Relaxed structures: Fm-3m InTe(100) on Fm-3m KCl(100)

5 cells of InTe(100) on 5 of KCl(100), with [03-1] along [01-3]; the film is strained by +0.7% and +0.7% in the plane and −0.2% along its normal. The learned potential PET-MAD placed the film on the substrate, for up to three pairs of terminations. DFT then relaxed up to 6 Å on each side of the interface, with the rest of the substrate held and the rest of the film rigid, and the same atoms of each slab alone.

The interface (30 Cl, 20 In, 30 K and 20 Te atoms), relaxed in r2SCAN+rVV10:
100
Lattice="4.4126 8.8252 0 -8.8252 4.4126 0 0 0 43.2" pbc="T T F"
Cl -0.002 0.002 7.313
K -2.207 2.208 7.338
Cl -4.415 4.414 7.313
Cl -0.002 4.414 7.313
K -6.62 6.621 7.338
K -2.207 6.621 7.338
K 2.205 6.621 7.338
Cl -4.415 8.827 7.313
Cl -0.002 8.827 7.313
K -2.207 11.033 7.338
Cl -2.204 2.209 10.431
K -8.818 4.418 10.431
K -4.405 4.418 10.431
K 0.007 4.418 10.431
Cl -6.617 6.622 10.431
Cl -2.204 6.622 10.431
Cl 2.209 6.622 10.431
K -4.405 8.83 10.431
K 0.007 8.83 10.431
Cl -2.204 11.035 10.431
Cl 0 0 13.555
K -2.206 2.206 13.555
Cl -4.413 4.413 13.555
Cl 0 4.413 13.555
K -6.619 6.619 13.555
K -2.206 6.619 13.555
K 2.206 6.619 13.555
Cl -4.413 8.825 13.555
Cl 0 8.825 13.555
K -2.206 11.031 13.555
K 0 0 16.675
Cl -2.206 2.206 16.675
K -4.413 4.413 16.675
K 0 4.413 16.675
Cl -6.619 6.619 16.675
Cl -2.206 6.619 16.675
Cl 2.206 6.619 16.675
K -4.413 8.825 16.675
K 0 8.825 16.675
Cl -2.206 11.031 16.675
Cl -0.007 4.41 19.731
K -2.203 2.194 19.777
Cl -4.445 4.384 19.82
K -6.618 6.629 19.787
K -2.226 6.605 19.767
K 2.188 6.628 19.776
Cl -4.405 8.846 19.827
Cl -0.031 8.841 19.818
K -2.215 11.023 19.842
Cl -4.393 13.216 19.83
Cl -2.189 2.21 22.839
K -0.008 4.411 22.792
Cl -2.207 6.591 22.815
Cl 2.174 6.615 22.839
K -4.412 4.423 22.939
Cl -6.624 6.642 22.866
K 0.012 8.809 22.94
K -4.426 8.809 22.954
K 4.397 8.825 22.952
Cl -2.204 11 23.394
Te 0.029 4.211 26.329
Te -6.177 5.069 26.336
Te -2.616 7.809 26.333
Te 0.855 10.409 26.334
Te -5.229 11.257 26.333
In -2.185 10.856 26.455
In -0.454 1.154 26.583
In -3.036 4.684 26.568
In 0.49 7.279 26.569
In -5.741 8.155 26.583
In 0.021 4.22 29.417
In -6.166 5.082 29.369
In -2.614 7.773 29.358
In 0.879 10.408 29.366
In -5.256 11.266 29.361
Te -0.457 1.125 29.534
Te -3.068 4.695 29.528
Te 0.493 7.312 29.533
Te -5.707 8.156 29.538
Te -2.189 10.844 29.538
Te 0.021 4.218 32.562
Te -6.157 5.1 32.562
Te -2.627 7.748 32.562
Te 0.903 10.395 32.562
Te -5.274 11.278 32.562
In -0.42 1.13 32.738
In -3.068 4.66 32.738
In 0.463 7.308 32.738
In -5.715 8.19 32.738
In -2.185 10.838 32.738
In 0.02 4.217 35.573
In -6.158 5.1 35.573
In -2.627 7.747 35.573
In 0.903 10.395 35.573
In -5.275 11.277 35.573
Te -0.423 1.129 35.839
Te -3.071 4.659 35.839
Te 0.459 7.306 35.839
Te -5.718 8.189 35.839
Te -2.188 10.836 35.839

The strained slab of Fm-3m InTe(100) alone (20 In and 20 Te atoms), relaxed in r2SCAN+rVV10:
40
Lattice="4.4126 8.8252 0 -8.8252 4.4126 0 0 0 23.04" pbc="T T F"
Te 0.024 4.212 6.753
Te -6.153 5.094 6.753
Te -2.623 7.742 6.753
Te 0.907 10.389 6.753
Te -5.271 11.272 6.753
In -0.416 1.123 7.058
In -3.064 4.653 7.058
In 0.466 7.301 7.058
In -5.712 8.183 7.058
In -2.181 10.831 7.058
In 0.023 4.212 9.827
In -6.154 5.095 9.827
In -2.624 7.742 9.827
In 0.906 10.39 9.827
In -5.272 11.272 9.827
Te -0.418 1.123 10.013
Te -3.065 4.653 10.013
Te 0.465 7.301 10.013
Te -5.713 8.183 10.013
Te -2.183 10.831 10.013
Te 0.017 4.22 13.051
Te -6.16 5.103 13.051
Te -2.63 7.75 13.051
Te 0.9 10.398 13.051
Te -5.278 11.28 13.051
In -0.424 1.133 13.228
In -3.071 4.663 13.228
In 0.459 7.31 13.228
In -5.719 8.193 13.228
In -2.189 10.84 13.228
In 0.016 4.22 16.063
In -6.161 5.102 16.063
In -2.631 7.75 16.063
In 0.899 10.397 16.063
In -5.279 11.28 16.063
Te -0.427 1.131 16.329
Te -3.074 4.661 16.329
Te 0.456 7.309 16.329
Te -5.722 8.191 16.329
Te -2.192 10.839 16.329
